Relaxed crystal structures

KCuTe (P4/nmm), relaxed in r2SCAN+rVV10:
{"group": "P4/nmm", "origin": 2, "cell": {"a": 4.555, "c": 7.653}, "sites": [["Cu", "2a", 0.75, 0.25, 0], ["Te", "2c", 0.25, 0.25, 0.1905], ["K", "2c", 0.25, 0.25, 0.6673]]}

BaAgCuTe2 (Pnma), relaxed in r2SCAN+rVV10:
{"group": "Pnma", "cell": {"a": 10.456, "b": 4.49, "c": 11.676}, "sites": [["Ba", "4c", 0.2529, 0.25, 0.1895], ["Ag", "4c", 0.0561, 0.25, 0.8948], ["Cu", "4c", 0.063, 0.25, 0.4589], ["Te", "4c", 0.3162, 0.25, 0.4765], ["Te", "4c", 0.4707, 0.25, 0.8326]]}

BaAgCuTe2 (P3m1), relaxed in r2SCAN+rVV10:
{"group": "P3m1", "cell": {"a": 4.639, "c": 7.768}, "sites": [["Ba", "1a", 0, 0, 0], ["Te", "1b", "1/3", "2/3", 0.2741], ["Te", "1c", "2/3", "1/3", 0.7227], ["Ag", "1b", "1/3", "2/3", 0.6392], ["Cu", "1c", "2/3", "1/3", 0.3626]]}

Li4Cu2Te3 (I4/mmm), relaxed in r2SCAN+rVV10:
{"group": "I4/mmm", "cell": {"a": 4.455, "c": 18.961}, "sites": [["Te", "2a", 0, 0, 0], ["Te", "4e", 0, 0, 0.3273], ["Li", "8g", 0, 0.5, 0.0863], ["Cu", "4d", 0, 0.5, 0.25]]}
